Relaxed structures from a DFT study of these cases:
- O in place of one Ni atom 1.6 Å below the Ni/Si-terminated NiSi(010) surface; axes b < a < c
- O in place of one Ni atom 3.3 Å below the Ni/Si-terminated NiSi(010) surface; axes b < a < c
- O in place of one Ni atom 5.0 Å below the Ni/Si-terminated NiSi(010) surface; axes b < a < c

They can include metastable forms, forms that only their symmetry keeps from distorting, and reference structures, such as a clean host or a free molecule. Many lattices were held, and may come from another functional. Learned potentials proposed many of the starting structures, and made any amorphous part.

A slab (27 Ni, 1 O and 28 Si atoms), relaxed in rev-vdW-DF2 with the first 16 atoms held:
56
Lattice="7.6088 0 0 -0.6272 7.5829 0 0 0 23.6" pbc="T T F"
Ni 6.301 1.15 5.5
Ni 0.941 2.583 5.5
Si 3.208 2.787 5.5
Si 6.317 3.427 5.5
Ni 2.183 4.942 5.5
Ni 4.431 6.374 5.5
Si 6.699 6.578 5.5
Si 2.199 7.218 5.5
Si 4.782 0.365 7.181
Si 0.283 1.005 7.181
Ni 2.55 1.209 7.181
Ni 4.799 2.641 7.181
Si 0.664 4.156 7.181
Si 3.774 4.796 7.181
Ni 6.041 5 7.181
Ni 0.681 6.433 7.181
Si 3.202 2.789 8.841
Si 6.317 3.408 8.836
Si 6.696 6.585 8.84
Si 2.205 7.193 8.826
Ni 6.289 1.138 8.877
Ni 0.932 2.57 8.856
Ni 2.176 4.926 8.871
Ni 4.425 6.367 8.872
Si 4.764 0.364 10.541
Si 0.291 0.976 10.522
Ni 2.542 1.192 10.487
Ni 4.796 2.642 10.54
Si 0.655 4.142 10.525
Si 3.787 4.804 10.526
Ni 6.054 5.01 10.498
Ni 0.69 6.436 10.534
Si 3.11 2.779 12.113
Si 6.371 3.419 12.134
Ni 2.16 4.959 12.148
Ni 6.332 1.116 12.181
Ni 0.905 2.541 12.225
Ni 4.426 6.386 12.206
Si 6.695 6.553 12.213
Si 2.208 7.266 12.247
Ni 4.783 2.635 13.58
Si 3.773 4.716 13.764
Ni 6.037 4.886 13.849
Ni 0.699 6.427 13.844
Si 4.899 0.435 13.933
Si 0.634 4.18 13.867
Si 0.276 1 13.985
Ni 2.606 1.243 13.983
Ni 2.197 4.861 15.342
Ni 4.383 6.266 15.272
Si 6.534 6.655 15.314
Ni 0.893 2.614 15.401
Si 6.166 2.964 15.392
Si 2.31 7.117 15.446
Si 3.344 2.888 15.526
O 4.814 2.809 16.436

A slab (27 Ni, 1 O and 28 Si atoms), relaxed in rev-vdW-DF2 with the first 16 atoms held:
56
Lattice="7.6088 0 0 -0.6272 7.5829 0 0 0 23.6" pbc="T T F"
Ni 6.301 1.15 5.5
Ni 0.941 2.583 5.5
Si 3.208 2.787 5.5
Si 6.317 3.427 5.5
Ni 2.183 4.942 5.5
Ni 4.431 6.374 5.5
Si 6.699 6.578 5.5
Si 2.199 7.218 5.5
Si 4.782 0.365 7.181
Si 0.283 1.005 7.181
Ni 2.55 1.209 7.181
Ni 4.799 2.641 7.181
Si 0.664 4.156 7.181
Si 3.774 4.796 7.181
Ni 6.041 5 7.181
Ni 0.681 6.433 7.181
Si 3.189 2.778 8.842
Si 6.326 3.421 8.839
Si 6.692 6.585 8.843
Si 2.194 7.211 8.848
Ni 6.294 1.145 8.859
Ni 0.926 2.567 8.872
Ni 2.167 4.932 8.857
Ni 4.424 6.368 8.877
Si 4.772 0.39 10.516
Si 0.273 0.993 10.543
Ni 2.545 1.203 10.546
Ni 4.806 2.656 10.52
Si 0.636 4.148 10.526
Si 3.768 4.774 10.507
Ni 6.055 4.997 10.526
Ni 0.67 6.434 10.54
Ni 4.453 6.362 12.105
Ni 6.308 1.149 12.226
Ni 0.922 2.601 12.219
Si 3.194 2.8 12.184
Si 6.328 3.433 12.247
Ni 2.128 4.913 12.181
Si 2.221 7.153 12.188
Si 6.726 6.555 12.266
Ni 2.578 1.165 13.731
Si 3.799 4.804 13.725
Si 0.322 1.041 13.808
Ni 4.771 2.647 13.825
Si 4.837 0.342 13.857
Ni 6.081 4.998 13.875
Si 0.659 4.199 13.991
Ni 0.651 6.484 14.066
Ni 2.351 4.814 15.437
Ni 4.459 6.274 15.435
O 7.314 1.112 15.452
Ni 1.034 2.596 15.467
Si 2.392 7.219 15.501
Si 3.2 2.436 15.64
Si 6.592 6.954 15.701
Si 4.867 4.07 15.865

A slab (27 Ni, 1 O and 28 Si atoms), relaxed in rev-vdW-DF2 with the first 16 atoms held:
56
Lattice="7.6088 0 0 -0.6272 7.5829 0 0 0 23.6" pbc="T T F"
Ni 6.301 1.15 5.5
Ni 0.941 2.583 5.5
Si 3.208 2.787 5.5
Si 6.317 3.427 5.5
Ni 2.183 4.942 5.5
Ni 4.431 6.374 5.5
Si 6.699 6.578 5.5
Si 2.199 7.218 5.5
Si 4.782 0.365 7.181
Si 0.283 1.005 7.181
Ni 2.55 1.209 7.181
Ni 4.799 2.641 7.181
Si 0.664 4.156 7.181
Si 3.774 4.796 7.181
Ni 6.041 5 7.181
Ni 0.681 6.433 7.181
Si 3.185 2.783 8.838
Si 6.326 3.417 8.83
Si 6.694 6.58 8.833
Si 2.199 7.216 8.846
Ni 6.293 1.142 8.876
Ni 0.935 2.571 8.87
Ni 2.172 4.936 8.866
Ni 4.42 6.359 8.874
Si 4.732 0.368 10.494
Si 0.316 0.97 10.493
Ni 4.78 2.652 10.499
Si 0.65 4.178 10.512
Si 3.753 4.765 10.538
Ni 6.037 5.01 10.486
Ni 0.7 6.445 10.523
Ni 2.563 1.194 10.585
Ni 6.291 1.157 12.07
Ni 0.932 2.571 12.141
Si 6.343 3.435 12.137
Ni 4.427 6.366 12.123
Si 3.189 2.724 12.245
Ni 2.163 4.95 12.215
Si 6.685 6.579 12.179
Si 2.164 7.267 12.358
Si 4.802 0.442 13.74
Si 0.288 1.013 13.772
Ni 4.84 2.685 13.814
Si 0.647 4.1 13.85
Si 3.833 4.786 13.778
Ni 6.084 4.973 13.853
Ni 0.61 6.431 13.908
Si 2.254 7.254 15.223
Ni 2.216 4.824 15.332
Ni 4.35 6.4 15.276
Ni 6.26 1.145 15.359
Ni 0.888 2.506 15.384
Si 3.294 2.775 15.461
Si 6.582 6.675 15.502
Si 6.405 3.408 15.57
O 2.565 1.253 15.887

A slab (27 Ni, 1 O and 28 Si atoms), relaxed in rev-vdW-DF2 with the first 16 atoms held:
56
Lattice="7.6088 0 0 -0.6272 7.5829 0 0 0 23.6" pbc="T T F"
Ni 6.301 1.15 5.5
Ni 0.941 2.583 5.5
Si 3.208 2.787 5.5
Si 6.317 3.427 5.5
Ni 2.183 4.942 5.5
Ni 4.431 6.374 5.5
Si 6.699 6.578 5.5
Si 2.199 7.218 5.5
Si 4.782 0.365 7.181
Si 0.283 1.005 7.181
Ni 2.55 1.209 7.181
Ni 4.799 2.641 7.181
Si 0.664 4.156 7.181
Si 3.774 4.796 7.181
Ni 6.041 5 7.181
Ni 0.681 6.433 7.181
Si 3.171 2.792 8.819
Si 6.349 3.418 8.839
Ni 4.429 6.358 8.832
Si 6.695 6.608 8.831
Si 2.205 7.197 8.822
Ni 6.294 1.146 8.862
Ni 0.918 2.579 8.948
Ni 2.158 4.93 8.855
Ni 6.027 5.023 10.446
Si 4.739 0.346 10.475
Ni 2.547 1.208 10.495
Ni 4.78 2.628 10.464
Si 3.793 4.771 10.473
Ni 0.679 6.416 10.526
Si 0.279 0.979 10.558
Si 0.706 4.136 10.62
Ni 2.306 5.01 12.143
Ni 4.411 6.368 12.147
Ni 6.207 1.052 12.152
Si 3.061 2.775 12.204
O 0.138 3.396 12.153
Si 5.983 3.436 12.189
Si 6.662 6.559 12.173
Si 2.205 7.255 12.178
Si 0.707 4.153 13.7
Si 0.269 0.957 13.79
Ni 0.668 6.411 13.798
Si 4.766 0.338 13.882
Ni 2.55 1.165 13.862
Ni 4.763 2.626 13.903
Si 3.774 4.824 13.889
Ni 6.013 5.021 13.893
Ni 0.907 2.557 15.246
Ni 6.289 1.114 15.38
Si 6.453 3.394 15.399
Ni 2.109 4.901 15.387
Si 3.109 2.844 15.453
Ni 4.403 6.361 15.457
Si 6.684 6.647 15.487
Si 2.248 7.153 15.505

A slab (27 Ni, 1 O and 28 Si atoms), relaxed in rev-vdW-DF2 with the first 16 atoms held:
56
Lattice="7.6088 0 0 -0.6272 7.5829 0 0 0 23.6" pbc="T T F"
Ni 6.301 1.15 5.5
Ni 0.941 2.583 5.5
Si 3.208 2.787 5.5
Si 6.317 3.427 5.5
Ni 2.183 4.942 5.5
Ni 4.431 6.374 5.5
Si 6.699 6.578 5.5
Si 2.199 7.218 5.5
Si 4.782 0.365 7.181
Si 0.283 1.005 7.181
Ni 2.55 1.209 7.181
Ni 4.799 2.641 7.181
Si 0.664 4.156 7.181
Si 3.774 4.796 7.181
Ni 6.041 5 7.181
Ni 0.681 6.433 7.181
Ni 6.288 1.142 8.845
Si 3.166 2.799 8.803
Si 6.323 3.42 8.818
Si 6.695 6.608 8.843
Si 2.216 7.193 8.825
Ni 0.914 2.593 8.938
Ni 2.163 4.924 8.915
Ni 4.439 6.339 8.864
Ni 4.783 2.624 10.428
Si 4.76 0.353 10.488
Ni 2.568 1.216 10.47
Si 3.796 4.759 10.522
Ni 6.061 4.99 10.533
Ni 0.684 6.463 10.528
Si 0.284 1.039 10.551
Si 0.607 4.174 10.557
Ni 6.265 1.159 12.169
Si 3.214 2.66 12.226
Si 5.964 3.399 12.212
O 0.924 3.578 12.197
Ni 2.295 5.085 12.163
Ni 4.453 6.402 12.165
Si 6.704 6.637 12.189
Si 2.203 7.317 12.209
Si 0.264 1.039 13.839
Si 0.564 4.195 13.822
Ni 6.04 5.003 13.817
Si 4.807 0.341 13.917
Si 3.783 4.793 13.855
Ni 0.662 6.475 13.852
Ni 2.573 1.173 13.956
Ni 4.764 2.621 14
Ni 0.868 2.598 15.325
Ni 2.103 4.903 15.32
Ni 4.436 6.293 15.437
Ni 6.292 1.123 15.457
Si 3.083 2.874 15.523
Si 6.383 3.438 15.536
Si 6.671 6.655 15.507
Si 2.303 7.124 15.518

A slab (27 Ni, 1 O and 28 Si atoms), relaxed in rev-vdW-DF2 with the first 16 atoms held:
56
Lattice="7.6088 0 0 -0.6272 7.5829 0 0 0 23.6" pbc="T T F"
Ni 6.301 1.15 5.5
Ni 0.941 2.583 5.5
Si 3.208 2.787 5.5
Si 6.317 3.427 5.5
Ni 2.183 4.942 5.5
Ni 4.431 6.374 5.5
Si 6.699 6.578 5.5
Si 2.199 7.218 5.5
Si 4.782 0.365 7.181
Si 0.283 1.005 7.181
Ni 2.55 1.209 7.181
Ni 4.799 2.641 7.181
Si 0.664 4.156 7.181
Si 3.774 4.796 7.181
Ni 6.041 5 7.181
Ni 0.681 6.433 7.181
Ni 6.304 1.162 8.841
Si 3.207 2.819 8.849
Si 6.339 3.436 8.81
Ni 4.439 6.351 8.814
Si 6.67 6.583 8.805
Ni 0.943 2.57 8.857
Ni 2.166 4.968 8.879
Si 2.142 7.241 8.918
Si 5.063 0.349 10.517
O 3.318 0.422 10.477
Si 0.418 0.995 10.523
Ni 4.871 2.748 10.507
Si 0.638 4.119 10.51
Si 3.786 4.804 10.511
Ni 6.053 5 10.511
Ni 0.54 6.367 10.505
Si 2.103 7.246 12.029
Si 3.209 2.833 12.141
Ni 2.16 4.976 12.137
Ni 6.302 1.168 12.198
Ni 0.932 2.591 12.168
Si 6.328 3.454 12.226
Ni 4.438 6.351 12.215
Si 6.678 6.562 12.233
Ni 2.552 1.207 13.7
Si 4.715 0.387 13.809
Si 0.305 1.006 13.842
Ni 4.773 2.657 13.85
Si 0.676 4.181 13.868
Si 3.754 4.78 13.855
Ni 6.032 4.991 13.909
Ni 0.675 6.449 13.885
Ni 6.251 1.125 15.348
Ni 0.933 2.541 15.381
Ni 2.168 4.935 15.407
Ni 4.375 6.386 15.353
Si 3.166 2.815 15.493
Si 6.408 3.369 15.479
Si 6.637 6.668 15.469
Si 2.248 7.259 15.49
